Relaxed surfaces of Ba3SrTi4O12 (I4mm)

Miller indices refer to the conventional cell with roughly a = 8.0 Å, c = 8.4 Å. A slab's termination, or an adsorbate's site, needn't be the most stable one. Unless it was free, the lattice is the bulk crystal's, which may come from another functional.

A (211) slab (12 Ba, 48 O, 4 Sr and 16 Ti atoms), relaxed in r2SCAN with the first 30 atoms held:
80
Lattice="6.9132 0 0 0.2455 11.3366 0 0 0 27.9794" pbc="T T F"
O 2.317 1.452 11.927
O 2.377 4.232 11.952
O 2.47 7.119 11.971
O 2.507 9.9 11.962
O 4.659 2.794 12.758
Ti 1.161 5.528 12.82
Ba 4.658 5.581 12.8
O 4.763 8.475 12.771
Ti 1.291 11.196 12.83
Ba 4.784 11.253 12.798
O 6.997 4.223 13.526
O 6.901 1.378 13.561
O 7.045 7.046 13.592
O 0.238 9.89 13.571
Ba 2.272 2.722 14.422
O 2.374 5.631 14.395
Sr 2.356 8.343 14.449
Ti 5.804 8.346 14.447
O 2.507 11.276 14.388
Ti 5.688 2.678 14.457
O 4.611 1.402 15.215
O 4.647 4.183 15.206
O 4.703 7.071 15.17
O 4.763 9.851 15.196
O 6.904 2.758 16.015
Ba 6.925 5.535 16.042
O 7.045 8.414 16.002
Ba 7.045 11.2 16.044
Ti 3.432 5.479 16.074
Ti 3.547 11.147 16.064
Ba 4.604 2.791 7.88
O 4.448 0.044 8.059
O 4.577 5.771 8.074
Ti 1.098 8.489 8.118
Ti 0.973 2.816 8.238
Sr 4.78 8.426 8.182
O 6.913 4.27 8.501
O 6.994 7.104 8.519
O 7.015 9.9 8.497
O 6.869 1.407 8.579
O 2.515 8.488 9.217
O 2.376 2.827 9.351
Ti 5.664 5.599 9.488
Ti 5.773 11.309 9.478
Ba 2.335 5.649 9.605
Ba 2.448 11.295 9.605
O 4.632 1.456 10.329
O 4.706 4.198 10.285
O 4.742 7.124 10.342
O 4.8 9.877 10.292
O 0.133 5.631 11.077
O 0.252 11.326 11.095
Ti 3.479 2.761 11.32
Ba 7.04 8.431 11.29
Sr 6.857 2.71 11.394
Ti 3.623 8.434 11.356
O 2.296 1.243 16.736
O 2.443 6.967 16.735
O 2.519 9.837 16.736
O 2.418 4.13 16.783
O 4.704 5.52 17.513
Sr 4.487 2.707 17.722
O 4.761 11.284 17.693
Ti 1.266 8.225 17.849
Ti 1.145 2.723 17.886
Ba 4.73 8.275 17.932
O 0.214 6.886 18.441
O 6.82 1.318 18.535
O 0.264 4.19 18.54
O 7.086 9.837 18.499
Ti 5.991 11.22 19.036
O 2.374 2.491 19.094
O 2.435 8.394 19.148
Ti 5.64 5.364 19.181
Ba 2.555 11.145 19.506
Ba 2.47 5.5 19.703
O 4.672 4.03 19.753
O 4.832 6.678 20.019
O 4.952 10.313 20.389
O 4.719 0.456 20.538
